Relaxed point defects in CaF2 (Fm-3m)

Each is one defect in a periodic cell, named by the atoms that it adds and removes. Nearby atoms may have rearranged, and its site needn't be the most stable one. Unless it was free, the lattice is the bulk crystal's, which may come from another functional.

One F vacancy (Ca20F39, charge -1), loosely relaxed in r2SCAN:
59
Lattice="-2.7196 5.4392 8.1589 8.1589 5.4392 2.7196 -8.1589 5.4392 -2.7196" pbc="T T T"
Ca -8.097 5.505 -2.662
Ca -5.498 5.505 -0.064
Ca -2.73 2.733 -0.002
Ca -2.709 8.172 -0.008
F -1.359 4.086 1.349
F -1.358 6.802 1.338
F -4.081 4.076 1.363
F 4.079 4.088 1.362
F 1.359 4.167 1.355
F -4.072 6.806 1.358
F 1.359 6.802 1.356
F 4.077 6.801 1.373
F 1.36 9.437 1.357
F -4.073 9.527 1.365
F -1.362 9.526 1.358
F -6.798 6.798 1.462
Ca 0.061 2.658 2.653
Ca -2.719 5.432 2.699
Ca 2.714 5.438 2.718
Ca -5.434 8.159 2.715
Ca -0.005 8.167 2.709
Ca -2.719 10.886 2.72
F -1.37 6.803 4.033
F -1.366 4.089 4.073
F 1.364 4.079 4.077
F -4.079 6.793 4.076
F 1.343 6.802 4.072
F 4.038 6.801 4.086
F 6.693 6.805 4.075
F -9.511 9.518 4.077
F -6.791 9.518 4.068
F -4.079 9.521 4.076
F -1.369 9.518 4.081
F 1.354 9.519 4.074
F -4.08 12.248 4.076
F -1.361 12.238 4.084
Ca -0.002 5.433 5.423
Ca -2.723 8.157 5.435
Ca 2.704 8.173 5.434
Ca -5.44 10.883 5.433
Ca 0.002 10.872 5.447
Ca -2.703 13.612 5.436
F -1.36 6.797 6.689
F -4.087 6.804 6.794
F 1.362 6.799 6.787
F -6.796 9.525 6.792
F -4.084 9.524 6.786
F -1.363 9.518 6.792
F 1.367 9.528 6.796
F 4.08 9.521 6.796
F -6.694 12.246 6.793
F -4.038 12.24 6.785
F -1.342 12.241 6.799
F 1.37 12.244 6.837
Ca -0.059 8.102 8.215
Ca -2.714 10.877 8.151
Ca 2.719 10.871 8.17
Ca 0.004 13.606 8.162
F 4.082 9.516 9.507

One Ca vacancy (Ca19F40, charge -2), loosely relaxed in r2SCAN:
59
Lattice="-2.7196 5.4392 8.1589 8.1589 5.4392 2.7196 -8.1589 5.4392 -2.7196" pbc="T T T"
F -6.675 6.908 -1.229
Ca -2.697 2.679 -0.013
Ca -5.45 5.439 -0.029
Ca -2.697 8.199 -0.013
F -4.086 4.066 1.325
F -1.368 4.102 1.32
F -4.086 6.811 1.325
F -1.367 6.776 1.319
F 1.321 4.101 1.368
F 4.015 4.087 1.38
F -6.8 6.784 1.422
F 1.322 6.778 1.368
F 4.014 6.79 1.379
F -4.143 9.533 1.357
F -1.491 9.408 1.484
F 1.486 9.407 1.492
Ca -0.013 2.679 2.696
Ca -2.724 5.44 2.669
Ca 2.672 5.438 2.72
Ca -5.437 8.157 2.718
Ca -0.013 8.199 2.697
Ca -2.69 10.878 2.705
F -1.379 4.088 4.01
F -4.077 6.784 4.016
F -1.379 6.79 4.011
F -9.384 9.406 3.953
F 1.328 4.067 4.086
F 1.328 6.81 4.086
F 4.015 6.785 4.077
F -6.733 9.532 4.08
F -4.045 9.506 4.071
F -1.339 9.527 4.146
F 1.358 9.531 4.142
F -4.046 12.249 4.072
F -1.338 12.229 4.146
F 6.666 6.91 4.204
Ca 2.721 8.16 5.439
Ca -5.389 10.877 5.436
Ca -0.027 5.438 5.452
Ca -2.705 8.118 5.46
Ca 0.005 10.878 5.489
Ca -2.704 13.637 5.46
F -4.203 6.91 6.666
F -1.227 6.908 6.674
F 4.084 9.531 6.735
F 1.425 6.785 6.801
F -6.731 9.525 6.778
F -4.039 9.54 6.79
F -1.351 9.54 6.837
F 1.368 9.506 6.831
F -6.732 12.229 6.777
F -4.04 12.216 6.79
F -1.35 12.215 6.837
F 1.369 12.251 6.832
Ca -0.022 8.119 8.171
Ca -2.717 10.878 8.159
Ca 2.733 10.877 8.186
Ca -0.021 13.638 8.17
F 3.958 9.408 9.386

One Ca vacancy (Ca19F40, charge -1, atomic moments summing to 0.9 μB), loosely relaxed in r2SCAN:
59
Lattice="-2.7196 5.4392 8.1589 8.1589 5.4392 2.7196 -8.1589 5.4392 -2.7196" pbc="T T T"
F -6.698 6.887 -1.254
Ca -2.707 2.694 -0.009
Ca -5.443 5.439 -0.016
Ca -2.707 8.184 -0.009
F -4.082 4.072 1.341
F -1.362 4.093 1.336
F -4.082 6.806 1.342
F -1.362 6.785 1.335
F 1.337 4.093 1.362
F 4.038 4.084 1.37
F -6.799 6.791 1.398
F 1.337 6.784 1.362
F 4.037 6.793 1.37
F -4.118 9.526 1.358
F -1.464 9.43 1.461
F 1.462 9.428 1.465
Ca -0.007 2.694 2.707
Ca -2.72 5.439 2.688
Ca 2.69 5.439 2.719
Ca -5.438 8.159 2.719
Ca -0.007 8.184 2.707
Ca -2.705 10.878 2.715
F -1.37 4.084 4.034
F -4.078 6.791 4.039
F -1.37 6.793 4.035
F -9.41 9.427 3.976
F 1.344 4.072 4.081
F 1.344 6.805 4.081
F 4.041 6.792 4.078
F -6.758 9.525 4.079
F -4.061 9.511 4.076
F -1.348 9.523 4.122
F 1.361 9.525 4.118
F -4.061 12.244 4.076
F -1.347 12.233 4.122
F 6.693 6.888 4.181
Ca -0.013 5.438 5.442
Ca -2.71 8.133 5.45
Ca 2.721 8.158 5.439
Ca -5.408 10.877 5.438
Ca -2.709 13.622 5.45
Ca 0.002 10.878 5.469
F -4.179 6.888 6.692
F -1.252 6.888 6.695
F 1.401 6.791 6.799
F -6.755 9.523 6.787
F -4.055 9.532 6.795
F -1.355 9.532 6.822
F 1.364 9.511 6.816
F 4.082 9.525 6.759
F -6.756 12.232 6.787
F -4.055 12.224 6.795
F -1.355 12.223 6.822
F 1.364 12.245 6.816
Ca -0.011 8.132 8.166
Ca -2.719 10.878 8.158
Ca 2.725 10.878 8.173
Ca -0.01 13.623 8.166
F 3.982 9.429 9.412

One interstitial F atom (Ca20F41, charge +1), loosely relaxed in r2SCAN:
61
Lattice="-2.7196 5.4392 8.1589 8.1589 5.4392 2.7196 -8.1589 5.4392 -2.7196" pbc="T T T"
F -4.156 6.783 -1.359
F -6.798 6.789 -0.512
Ca -2.666 2.665 -0.014
Ca 0 5.444 0.005
Ca -2.774 8.104 0.014
Ca -5.264 5.236 0.063
F 1.364 1.346 0.52
F -3.99 3.997 1.406
F 1.358 4.025 1.359
F -1.389 4.125 1.354
F -6.803 6.812 1.438
F -4.109 6.756 1.377
F -1.366 6.796 1.39
F 1.358 6.801 1.361
F -4.097 9.509 1.355
F -1.413 9.461 1.361
F 1.361 9.56 1.358
Ca 2.723 5.444 2.708
Ca -5.42 8.207 2.739
Ca 0.009 8.16 2.731
Ca -2.707 10.887 2.711
Ca -0.173 2.897 2.784
Ca -2.733 5.482 2.76
F 1.335 4.083 4.082
F -1.417 4.158 4.141
F -4.078 6.849 4.079
F -1.342 6.832 4.135
F 1.378 6.791 4.079
F 4.113 6.771 4.058
F 6.878 6.784 4.073
F -9.549 9.512 4.079
F -6.803 9.544 4.09
F -1.356 9.544 4.068
F 1.389 9.512 4.08
F -4.079 9.555 4.078
F -4.082 12.23 4.078
F -1.367 12.281 4.074
Ca 2.754 8.139 5.43
Ca -2.738 8.207 5.418
Ca -5.448 10.884 5.447
Ca -0.037 10.882 5.426
Ca -2.748 13.574 5.443
Ca 0.035 5.438 5.451
F -1.357 6.808 6.723
F 1.415 9.594 6.735
F 1.344 12.272 6.742
F -4.05 6.756 6.781
F 1.367 6.842 6.801
F -6.745 9.458 6.793
F -4.061 9.506 6.802
F -1.333 9.518 6.793
F 4.078 9.529 6.801
F -4.113 12.212 6.817
F -1.379 12.23 6.798
Ca 0.169 8.337 8.095
Ca 2.73 10.924 8.116
Ca -0.01 13.594 8.144
Ca -2.892 16.118 8.094
F 3.992 9.436 9.469
F 1.39 9.561 9.521
F 1.366 12.236 9.486

One interstitial Ca atom (Ca21F40, charge +2), relaxed in r2SCAN:
61
Lattice="-2.7196 5.4392 8.1589 8.1589 5.4392 2.7196 -8.1589 5.4392 -2.7196" pbc="T T T"
F -6.774 6.778 -1.374
F -4.072 6.793 -1.352
F -4.078 4.091 -1.35
Ca -2.721 2.719 -0.004
Ca -5.424 5.448 0.008
Ca -2.72 8.158 -0.003
F -1.362 4.09 1.343
F 1.384 4.1 1.345
F -1.367 6.793 1.346
F -1.367 9.523 1.346
F -4.069 4.084 1.35
F 4.086 4.084 1.368
F -6.84 6.842 1.409
F -4.066 6.787 1.356
F 1.334 6.778 1.367
F 4.08 6.786 1.37
F -4.066 9.53 1.356
F 1.335 9.539 1.367
Ca 0.015 2.718 2.461
Ca -2.708 5.43 2.702
Ca 2.735 5.43 2.728
Ca -8.158 8.158 2.717
Ca -5.182 8.158 2.733
Ca -0.039 8.158 2.683
Ca -2.709 10.887 2.702
F 1.371 6.817 4.049
F -9.481 9.468 4.025
F -6.853 9.477 4.035
F 1.371 9.499 4.049
F -1.307 4.034 4.118
F 1.321 4.031 4.127
F -4.066 6.777 4.101
F -1.386 6.817 4.066
F 4.09 6.794 4.071
F 6.797 6.786 4.062
F -4.069 9.538 4.102
F -1.388 9.5 4.065
F -4.091 12.217 4.052
F -1.309 12.285 4.117
Ca 0.001 5.703 5.437
Ca 2.753 8.159 5.398
Ca -0.001 10.613 5.435
Ca -2.975 13.597 5.422
Ca -2.753 8.157 5.475
Ca -5.45 10.869 5.451
F -1.315 12.278 6.744
F -4.09 6.794 6.803
F -1.37 6.815 6.824
F 1.387 6.82 6.807
F -4.09 9.522 6.802
F -1.37 9.497 6.823
F 1.387 9.501 6.807
F 4.069 9.538 6.772
F -4.091 12.226 6.798
F 1.313 12.288 6.756
Ca -2.735 10.884 8.144
Ca 0.039 8.158 8.19
Ca 2.708 10.887 8.171
Ca -0.016 13.597 8.412
F 4.065 9.529 9.517
Ca 5.423 10.869 10.864

One interstitial Ca atom (Ca21F40, charge +1, atomic moments summing to 0.7 μB), relaxed in r2SCAN:
61
Lattice="-2.7196 5.4392 8.1589 8.1589 5.4392 2.7196 -8.1589 5.4392 -2.7196" pbc="T T T"
F -6.782 6.779 -1.387
F -4.081 6.796 -1.352
F -4.082 4.092 -1.333
Ca -2.72 2.719 -0.003
Ca -5.43 5.453 0.015
Ca -2.72 8.158 -0.003
F -1.357 4.091 1.327
F 1.377 4.099 1.333
F -1.358 6.796 1.346
F -1.358 9.52 1.346
F -4.068 4.08 1.358
F 4.078 4.081 1.368
F -6.797 6.841 1.366
F -4.05 6.785 1.36
F 1.342 6.778 1.38
F 4.077 6.785 1.386
F -4.051 9.531 1.359
F 1.343 9.538 1.38
Ca 0.015 2.719 2.491
Ca -2.703 5.426 2.708
Ca 2.728 5.425 2.735
Ca -8.159 8.158 2.717
Ca -5.219 8.158 2.733
Ca -0.026 8.158 2.71
Ca -2.703 10.89 2.708
F 6.802 6.786 4.046
F -1.347 4.036 4.071
F 1.362 4.036 4.086
F -4.057 6.777 4.095
F -1.382 6.812 4.06
F 1.377 6.812 4.055
F 4.091 6.797 4.078
F -9.521 9.475 4.068
F -6.811 9.476 4.081
F -4.056 9.539 4.095
F -1.382 9.505 4.059
F 1.378 9.505 4.055
F -4.102 12.216 4.058
F -1.347 12.28 4.071
Ca 0.001 5.606 5.436
Ca 2.728 8.159 5.41
Ca 0 10.71 5.435
Ca -5.456 10.865 5.444
Ca -2.94 13.597 5.422
Ca -2.727 8.158 5.462
F -4.09 6.797 6.795
F -1.377 6.811 6.817
F 1.382 6.812 6.813
F -4.09 9.519 6.795
F -1.377 9.504 6.817
F 1.382 9.505 6.813
F 4.057 9.539 6.779
F -4.108 12.224 6.795
F -1.362 12.28 6.787
F 1.348 12.28 6.801
Ca -2.728 10.891 8.138
Ca 0.027 8.158 8.163
Ca 2.703 10.89 8.164
Ca -0.015 13.597 8.382
F 4.05 9.531 9.514
Ca 5.431 10.864 10.857

F in place of one Ca atom (Ca19F41, charge +1), loosely relaxed in r2SCAN:
60
Lattice="-2.7196 5.4392 8.1589 8.1589 5.4392 2.7196 -8.1589 5.4392 -2.7196" pbc="T T T"
F -4.104 6.776 -1.369
F -6.747 6.845 -1.297
Ca -2.728 2.733 -0.001
Ca -5.482 5.408 -0.014
Ca -0.009 5.465 0.008
Ca -2.82 8.075 -0.01
F -1.157 9.741 0.021
F -1.365 4.143 1.341
F 1.361 4.078 1.349
F -4.115 6.779 1.348
F -4.095 4.077 1.366
F 1.351 6.747 1.377
F -6.813 6.79 1.358
F 4.022 6.803 1.362
F -1.381 6.883 1.37
F -4.018 9.512 1.364
F 1.468 9.373 1.477
F -1.234 9.642 1.715
Ca -0.007 2.703 2.678
Ca -2.735 5.438 2.713
Ca 2.728 5.4 2.714
Ca -5.449 8.169 2.705
Ca 0.072 8.086 2.785
Ca -2.782 10.947 2.768
F -1.358 4.066 4.026
F -4.088 6.819 4.029
F -9.399 9.409 3.969
F 1.37 4.062 4.065
F -1.36 6.773 4.076
F 1.39 6.761 4.115
F 4.03 6.804 4.083
F -6.761 9.528 4.08
F -4.095 9.533 4.088
F -1.384 9.496 4.088
F 1.347 9.497 4.128
F -1.342 12.219 4.095
F -4.091 12.267 4.105
F 6.647 6.921 4.179
Ca -5.435 10.895 5.448
Ca -0.023 10.862 5.441
Ca -2.646 13.571 5.402
Ca -0.006 5.418 5.452
Ca -2.741 8.138 5.454
Ca 2.715 8.173 5.467
F -4.238 6.926 6.682
F -1.296 6.858 6.709
F 1.366 6.807 6.811
F -6.772 9.522 6.789
F -1.386 9.523 6.802
F 1.327 9.527 6.807
F 4.063 9.535 6.801
F -4.075 9.58 6.804
F -1.375 12.206 6.808
F -4.089 12.319 6.809
F 1.326 12.271 6.759
Ca 2.645 10.958 8.099
Ca -0.038 8.139 8.153
Ca -0.017 13.612 8.156
F 4.161 9.64 9.198
F 1.404 9.509 9.512

F in place of one Ca atom (Ca19F41, charge -1), relaxed in r2SCAN:
60
Lattice="-2.7196 5.4392 8.1589 8.1589 5.4392 2.7196 -8.1589 5.4392 -2.7196" pbc="T T T"
F -6.701 6.88 -1.257
Ca -2.715 2.709 -0.008
Ca -5.515 5.405 -0.038
Ca -2.823 8.072 -0.027
F -1.156 9.747 0.022
F 1.363 4.092 1.341
F -1.366 4.167 1.319
F -4.12 6.774 1.323
F -1.394 6.904 1.344
F -4.101 4.067 1.367
F 1.319 6.726 1.389
F -6.812 6.774 1.406
F 3.982 6.796 1.368
F -4.009 9.505 1.359
F 1.461 9.341 1.517
F -1.229 9.657 1.708
Ca 0.004 2.671 2.656
Ca -2.728 5.435 2.698
Ca 2.71 5.413 2.716
Ca -5.455 8.169 2.708
Ca 0.075 8.091 2.787
Ca -2.772 10.972 2.757
F -1.358 4.056 3.992
F -4.095 6.804 3.993
F -1.374 6.756 4.03
F -9.404 9.387 3.957
F 1.371 4.057 4.064
F 1.357 6.754 4.127
F 3.987 6.786 4.089
F -6.749 9.533 4.08
F -4.075 9.532 4.072
F -1.377 9.488 4.083
F -1.336 12.198 4.125
F -4.067 12.276 4.11
F 6.608 6.957 4.22
F 1.343 9.496 4.165
Ca -5.43 10.875 5.44
Ca -2.611 13.586 5.41
Ca -0.041 5.416 5.479
Ca -2.733 8.111 5.47
Ca 2.707 8.165 5.47
Ca -0.013 10.86 5.458
F -4.266 6.952 6.648
F -1.257 6.896 6.664
F 1.407 6.798 6.813
F -6.757 9.525 6.793
F -1.379 9.541 6.799
F 1.34 9.531 6.835
F 4.066 9.533 6.807
F -4.061 9.602 6.79
F -6.783 12.202 6.778
F -1.363 12.195 6.825
F -4.071 12.338 6.793
F 1.322 12.284 6.79
Ca -0.064 8.099 8.144
Ca 2.651 10.991 8.119
Ca -2.724 10.897 8.155
Ca -0.049 13.646 8.172
F 4.158 9.638 9.201
F 1.404 9.508 9.519

F in place of one Ca atom (Ca19F41, charge -3), relaxed in r2SCAN:
60
Lattice="-2.7196 5.4392 8.1589 8.1589 5.4392 2.7196 -8.1589 5.4392 -2.7196" pbc="T T T"
F -6.652 6.882 -1.22
Ca -2.672 2.518 -0.011
Ca -5.4 5.427 -0.035
Ca 0.009 5.424 0.015
Ca -2.678 8.336 -0.002
F -4.06 4.059 1.317
F -1.353 4.097 1.315
F -4.067 6.794 1.319
F -1.361 6.763 1.304
F 1.339 4.099 1.384
F 1.338 6.748 1.388
F -6.768 6.773 1.433
F -4.206 9.422 1.458
F 1.509 9.405 1.499
F -1.412 9.313 1.573
Ca -2.673 10.868 2.539
Ca -2.71 5.428 2.65
Ca 0.052 2.698 2.719
Ca 2.847 5.428 2.725
F 5.324 5.423 2.702
Ca 0.055 8.157 2.719
Ca -5.432 8.106 2.772
F -9.376 9.403 3.913
F -1.349 4.076 3.995
F -4.039 6.775 4.003
F -1.341 6.771 3.99
F 1.355 4.069 4.101
F 1.357 6.792 4.107
F -6.724 9.521 4.088
F -4.013 9.518 4.075
F -4.016 12.228 4.068
F 3.952 6.872 4.174
F -1.288 9.517 4.155
F 1.399 9.527 4.15
F -1.293 12.205 4.154
F 6.744 6.984 4.29
Ca -0.003 5.428 5.433
Ca -2.667 8.143 5.414
Ca -2.665 13.585 5.416
Ca 2.728 8.188 5.492
Ca -5.352 10.866 5.457
Ca 0.033 10.864 5.492
F -1.216 6.893 6.63
F -4.131 6.982 6.576
F 4.106 9.54 6.73
F 1.435 6.765 6.812
F -6.702 9.522 6.783
F -4.012 9.531 6.795
F -1.33 9.531 6.839
F 1.376 9.502 6.845
F -6.696 12.215 6.785
F -3.995 12.177 6.78
F -1.32 12.202 6.841
F 1.387 12.219 6.845
Ca -0.041 13.669 8.15
Ca -0.044 8.063 8.151
Ca 2.741 10.861 8.374
F 4.018 9.288 9.295
F 1.205 9.403 9.446
F 1.208 12.33 9.445

F in place of one Ca atom (Ca19F41, charge -2, atomic moments summing to 0.9 μB), relaxed in r2SCAN:
60
Lattice="-2.7196 5.4392 8.1589 8.1589 5.4392 2.7196 -8.1589 5.4392 -2.7196" pbc="T T T"
F -6.651 6.897 -1.215
Ca -2.676 2.635 -0.013
Ca -5.428 5.428 -0.032
Ca -2.672 8.219 -0.012
F -4.064 4.055 1.324
F -1.354 4.095 1.314
F -4.063 6.799 1.326
F -1.354 6.759 1.314
F 3.979 4.046 1.359
F 1.333 4.095 1.375
F -6.771 6.777 1.438
F 1.331 6.756 1.375
F 3.979 6.811 1.355
F -4.166 9.49 1.384
F -1.444 9.346 1.528
F 1.512 9.393 1.505
Ca 0.035 2.677 2.712
Ca -2.702 5.427 2.669
Ca 2.684 5.429 2.73
F 5.519 5.426 2.682
Ca -5.423 8.132 2.744
Ca 0.036 8.177 2.712
Ca -2.668 10.865 2.654
F -9.374 9.39 3.94
F -1.35 4.072 4.001
F -4.053 6.772 4.015
F -1.349 6.78 4.002
F 1.342 4.063 4.099
F 1.341 6.794 4.1
F 3.992 6.803 4.105
F -6.72 9.517 4.086
F -4.016 9.504 4.063
F -1.306 9.522 4.144
F -4.017 12.23 4.063
F -1.307 12.206 4.143
F 6.711 6.948 4.247
F 1.39 9.52 4.158
Ca -2.662 8.128 5.437
Ca -5.369 10.866 5.437
Ca -2.662 13.6 5.436
Ca -0.022 5.426 5.463
Ca 2.736 8.16 5.464
Ca 0.035 10.865 5.492
F -4.155 6.957 6.617
F -1.216 6.9 6.661
F 4.105 9.524 6.732
F 1.439 6.773 6.807
F -6.704 9.514 6.785
F -4.019 9.534 6.781
F -1.325 9.532 6.834
F -6.704 12.221 6.785
F -4.017 12.189 6.781
F -1.323 12.198 6.834
F 1.393 12.232 6.849
F 1.392 9.498 6.851
Ca -0.026 8.085 8.166
Ca -2.706 10.864 8.155
Ca 2.763 10.865 8.239
Ca -0.026 13.646 8.165
F 4 9.326 9.328

Ca in place of one F atom (Ca21F39, charge +1), loosely relaxed in r2SCAN:
60
Lattice="-2.7196 5.4392 8.1589 8.1589 5.4392 2.7196 -8.1589 5.4392 -2.7196" pbc="T T T"
Ca -2.703 2.722 -0.013
Ca -5.176 5.495 -0.039
Ca -2.675 8.196 -0.021
F -1.378 4.116 1.323
F 1.385 4.194 1.315
F -1.371 6.792 1.323
F 1.379 6.799 1.327
F -4.074 9.513 1.335
F -4.068 4.065 1.375
F -6.859 6.74 1.43
F -4.046 6.841 1.377
F 1.315 9.483 1.424
F -1.301 9.575 1.395
Ca 0.051 2.988 2.662
Ca -2.744 5.439 2.73
Ca 2.762 5.455 2.678
Ca 0.001 7.941 2.705
Ca -5.45 8.144 2.719
Ca -2.938 10.892 2.701
Ca 0.057 10.94 2.672
F -1.335 9.56 4.033
F 1.304 9.565 4.041
F -1.318 12.197 4.03
F -1.362 4.107 4.086
F 1.41 4.108 4.079
F -4.086 6.801 4.072
F -1.375 6.782 4.052
F 1.377 6.792 4.075
F 4.042 6.83 4.06
F 6.748 6.75 4.13
F -9.471 9.507 4.053
F -6.78 9.516 4.07
F -4.093 9.512 4.064
F -4.087 12.266 4.068
Ca 0.047 5.44 5.441
Ca -2.726 8.177 5.406
Ca 2.697 8.188 5.441
Ca -5.424 10.891 5.419
Ca -2.704 13.605 5.41
Ca 0 10.871 5.674
F -1.321 6.834 6.674
F -4.078 6.832 6.772
F 1.373 6.801 6.792
F -6.764 9.517 6.777
F -4.079 9.529 6.769
F -1.383 9.502 6.803
F 1.378 9.514 6.814
F 4.08 9.522 6.794
F -6.671 12.269 6.785
F -4.035 12.257 6.765
F -1.357 12.27 6.802
F 1.371 12.253 6.847
Ca -2.65 5.496 7.9
Ca -2.739 10.894 8.108
Ca -0.016 8.115 8.203
Ca 2.73 10.877 8.164
Ca 0.018 13.623 8.173
F 1.382 9.528 9.516
F 4.099 9.517 9.491
F 1.382 12.254 9.521

Ca in place of one F atom (Ca21F39, charge +3), loosely relaxed in r2SCAN:
60
Lattice="-2.7196 5.4392 8.1589 8.1589 5.4392 2.7196 -8.1589 5.4392 -2.7196" pbc="T T T"
F -4.21 6.809 -1.363
Ca -2.648 2.705 -0.032
Ca -0.054 5.46 -0.006
Ca -2.749 8.15 -0.025
Ca -5.085 5.353 0.079
F -6.715 6.895 0.784
F -0.739 1.477 1.249
F 1.385 4.055 1.341
F -4.093 9.484 1.327
F 1.447 10.054 1.277
F -4.016 3.989 1.421
F -1.407 4.156 1.367
F -4.045 6.798 1.413
F -1.389 6.823 1.394
F 1.361 6.889 1.354
F -1.295 9.627 1.375
Ca 2.775 5.462 2.671
Ca -5.443 8.168 2.698
Ca -0.006 10.882 2.707
Ca -0.047 3.109 2.785
Ca -2.761 5.452 2.798
Ca -0.035 7.87 2.802
Ca -3.004 10.792 2.76
F 4.225 6.772 4.042
F -9.504 9.442 4.043
F -1.327 9.561 4.024
F 1.321 9.603 3.986
F -1.283 12.21 3.98
F 1.385 4.163 4.128
F -4.106 6.814 4.084
F 1.429 6.802 4.1
F -6.786 9.518 4.1
F -4.116 9.471 4.108
F -4.08 12.209 4.086
F -1.411 4.141 4.162
F -1.367 6.787 4.199
Ca -2.763 13.563 5.424
Ca 0.046 5.455 5.533
Ca -2.763 8.149 5.474
Ca 2.757 8.14 5.455
Ca -5.459 10.868 5.458
Ca -0.094 10.843 5.689
F -4.12 6.776 6.746
F 1.359 9.523 6.741
F 1.324 12.253 6.654
F 1.395 6.826 6.815
F -6.743 9.459 6.81
F -4.066 9.52 6.803
F -1.398 9.488 6.823
F 4.056 9.502 6.803
F -4.143 12.223 6.812
F -1.413 12.233 6.81
F -1.328 6.812 6.947
Ca -2.777 5.349 7.796
Ca 0.083 8.227 8.111
Ca 2.692 10.885 8.103
Ca 0.039 13.614 8.13
F 4.014 9.448 9.45
F 1.371 9.534 9.491
F 1.358 12.242 9.455

Ca in place of one F atom (Ca21F39, charge -1), loosely relaxed in r2SCAN:
60
Lattice="-2.7196 5.4392 8.1589 8.1589 5.4392 2.7196 -8.1589 5.4392 -2.7196" pbc="T T T"
Ca -5.325 5.339 -0.183
Ca -2.567 2.66 -0.035
F -0.041 2.844 0.01
Ca -2.695 8.076 -0.024
Ca 0.094 5.22 0.077
F -3.996 4.075 1.293
F -1.359 6.59 1.329
F 1.428 6.688 1.292
F -1.28 9.305 1.271
F 1.459 9.281 1.313
F -3.96 9.471 1.333
F -4.14 6.768 1.351
F -6.94 7.151 1.375
Ca 0.223 1.88 1.918
F -1.496 3.761 1.903
Ca 2.786 5.41 2.692
Ca -2.782 5.493 2.728
Ca 0.045 8.144 2.664
Ca -2.733 10.833 2.685
Ca -5.327 8.188 2.756
Ca -0.044 3.582 3.688
F 6.61 6.363 3.772
F -1.327 12.507 3.844
F -1.293 9.695 4.017
F 1.445 9.657 4.019
F -4.043 6.824 4.059
F 4.084 6.813 4.083
F -1.319 7.032 4.07
F 1.37 6.956 4.082
F -9.37 9.379 4.054
F -4.01 9.511 4.085
F -4.017 12.206 4.061
F -6.755 9.523 4.182
F 1.693 4.512 4.528
F -1.666 4.625 4.525
Ca 2.787 8.217 5.37
Ca -5.391 10.89 5.425
Ca 0.076 10.914 5.385
Ca -2.751 13.54 5.449
Ca -2.689 8.2 5.557
Ca 0.117 5.728 5.657
F -4.058 6.68 6.629
F -1.325 6.81 6.749
F 4.068 9.482 6.741
F -1.201 9.585 6.711
F 1.408 9.555 6.714
F -1.303 12.204 6.678
F 1.446 12.235 6.742
F -6.704 9.411 6.778
F -4.137 9.618 6.75
F -6.662 12.195 6.784
F -3.986 12.207 6.815
F 1.49 6.932 6.852
Ca -2.627 16.101 7.952
Ca 2.737 10.834 8.108
Ca 0.079 13.5 8.139
Ca -0.009 8.176 8.204
F 4.061 9.407 9.425
F 1.417 9.504 9.472
F 1.435 12.187 9.507

Ca in place of one F atom (Ca21F39, charge +2, atomic moments summing to 0.3 μB), relaxed in r2SCAN:
60
Lattice="-2.7196 5.4392 8.1589 8.1589 5.4392 2.7196 -8.1589 5.4392 -2.7196" pbc="T T T"
Ca -2.689 2.716 -0.025
Ca -5.152 5.425 0.025
Ca -2.705 8.173 -0.025
F -1.379 4.123 1.341
F 1.379 4.096 1.326
F -6.834 6.78 1.284
F -1.374 6.802 1.343
F 1.378 6.796 1.327
F -4.081 9.505 1.325
F -4.041 4.05 1.388
F -4.054 6.827 1.381
F -1.299 9.586 1.379
F 1.338 9.596 1.389
Ca -0.01 3.02 2.733
Ca 2.764 5.452 2.672
Ca 0.008 7.922 2.716
Ca -5.441 8.163 2.721
Ca -2.95 10.879 2.698
Ca 0.029 10.908 2.689
Ca -2.74 5.455 2.753
F 4.094 6.82 4.044
F -1.308 9.576 4.015
F 1.329 9.583 4.021
F -1.309 12.21 4.012
F -1.376 4.124 4.114
F 1.396 4.123 4.089
F -4.082 6.816 4.075
F -1.357 6.798 4.106
F 1.4 6.798 4.08
F 6.896 6.782 4.095
F -9.484 9.498 4.052
F -6.783 9.524 4.083
F -4.082 9.514 4.073
F -4.082 12.253 4.069
Ca -2.724 8.177 5.422
Ca 2.724 8.174 5.442
Ca -5.431 10.886 5.43
Ca -2.729 13.593 5.417
Ca 0.049 5.455 5.47
Ca -0.009 10.887 5.666
F -4.078 6.815 6.764
F -1.328 6.827 6.798
F 1.38 6.817 6.801
F -6.764 9.507 6.789
F -4.071 9.522 6.78
F -1.372 9.51 6.798
F 1.373 9.522 6.788
F 4.076 9.523 6.795
F -4.083 12.245 6.781
F -6.794 12.255 6.788
F -1.376 12.264 6.798
F 1.366 12.261 6.789
Ca -2.717 5.423 7.869
Ca 0.037 8.176 8.146
Ca -2.746 10.891 8.119
Ca 2.723 10.889 8.14
Ca 0.024 13.615 8.158
F 1.377 9.526 9.499
F 4.068 9.498 9.478
F 1.379 12.251 9.497
